Relaxed crystal structures

CsTl3Br4 (Pm-3m), relaxed in r2SCAN+rVV10:
{"group": "Pm-3m", "cell": {"a": 6.767}, "sites": [["Cs", "1a", 0, 0, 0], ["Tl", "3c", 0, 0.5, 0.5], ["Br", "1b", 0.5, 0.5, 0.5], ["Br", "3d", 0.5, 0, 0]]}

Cs2MgCdBr6 (Fm-3m), relaxed in r2SCAN+rVV10:
{"group": "Fm-3m", "cell": {"a": 10.839}, "sites": [["Cs", "8c", 0.25, 0.25, 0.25], ["Cd", "4a", 0, 0, 0], ["Mg", "4b", 0.5, 0.5, 0.5], ["Br", "24e", 0.2541, 0, 0]]}

Cs2MgHgBr6 (Fm-3m), relaxed in r2SCAN+rVV10:
{"group": "Fm-3m", "cell": {"a": 10.901}, "sites": [["Cs", "8c", 0.25, 0.25, 0.25], ["Hg", "4a", 0, 0, 0], ["Mg", "4b", 0.5, 0.5, 0.5], ["Br", "24e", 0.2557, 0, 0]]}

CsCdBr2Cl (P4/mmm), relaxed in r2SCAN:
{"group": "P4/mmm", "cell": {"a": 5.548, "c": 5.26}, "sites": [["Cs", "1d", 0.5, 0.5, 0.5], ["Cd", "1a", 0, 0, 0], ["Br", "2f", 0, 0.5, 0], ["Cl", "1b", 0, 0, 0.5]]}

Cs2HgCdBr6 (Fm-3m), relaxed in r2SCAN:
{"group": "Fm-3m", "cell": {"a": 11.144}, "sites": [["Cs", "8c", 0.25, 0.25, 0.25], ["Hg", "4a", 0, 0, 0], ["Cd", "4b", 0.5, 0.5, 0.5], ["Br", "24e", 0.2517, 0, 0]]}

CsRbCd2Br6 (R32), relaxed in r2SCAN+rVV10:
{"group": "R32", "cell": {"a": 7.773, "c": 18.705}, "sites": [["Cs", "3a", 0, 0, 0], ["Rb", "3b", 0, 0, 0.5], ["Cd", "6c", 0, 0, 0.2495], ["Br", "9d", 0.5361, 0, 0], ["Br", "9e", 0.4497, 0, 0.5]]}

CsCdIBr2 (P4/mmm), relaxed in r2SCAN:
{"group": "P4/mmm", "cell": {"a": 5.583, "c": 5.921}, "sites": [["Cs", "1d", 0.5, 0.5, 0.5], ["Cd", "1a", 0, 0, 0], ["Br", "2f", 0, 0.5, 0], ["I", "1b", 0, 0, 0.5]]}
